Relaxed crystal structures

NaTaN2 (R-3m), relaxed in HSE06:
{"group": "R-3m", "cell": {"a": 3.117, "c": 16.957}, "sites": [["Na", "3a", 0, 0, 0], ["Ta", "3b", 0, 0, 0.5], ["N", "6c", 0, 0, 0.2304]]}

NaTaN2 (Cm), relaxed in HSE06:
{"group": "Cm", "cell": {"a": 5.403, "b": 3.115, "c": 5.935, "beta": 107.71}, "sites": [["Ta", "2a", 0.02, 0, 0], ["Na", "2a", 0.5076, 0, 0.5], ["N", "2a", 0.7354, 0, 0.1918], ["N", "2a", 0.275, 0, 0.8082]]}

Zn2TaN3 (Cmc21), relaxed in HSE06:
{"group": "Cmc2_1", "cell": {"a": 3.34, "b": 18.88, "c": 5.3}, "sites": [["Zn", "4a", 0, 0.1174, 0], ["Ta", "4a", 0, 0.4484, 0.007], ["Zn", "4a", 0, 0.7466, 0.0954], ["N", "4a", 0, 0.0898, 0.3848], ["N", "4a", 0, 0.4548, 0.3766], ["N", "4a", 0, 0.7855, 0.4338]]}
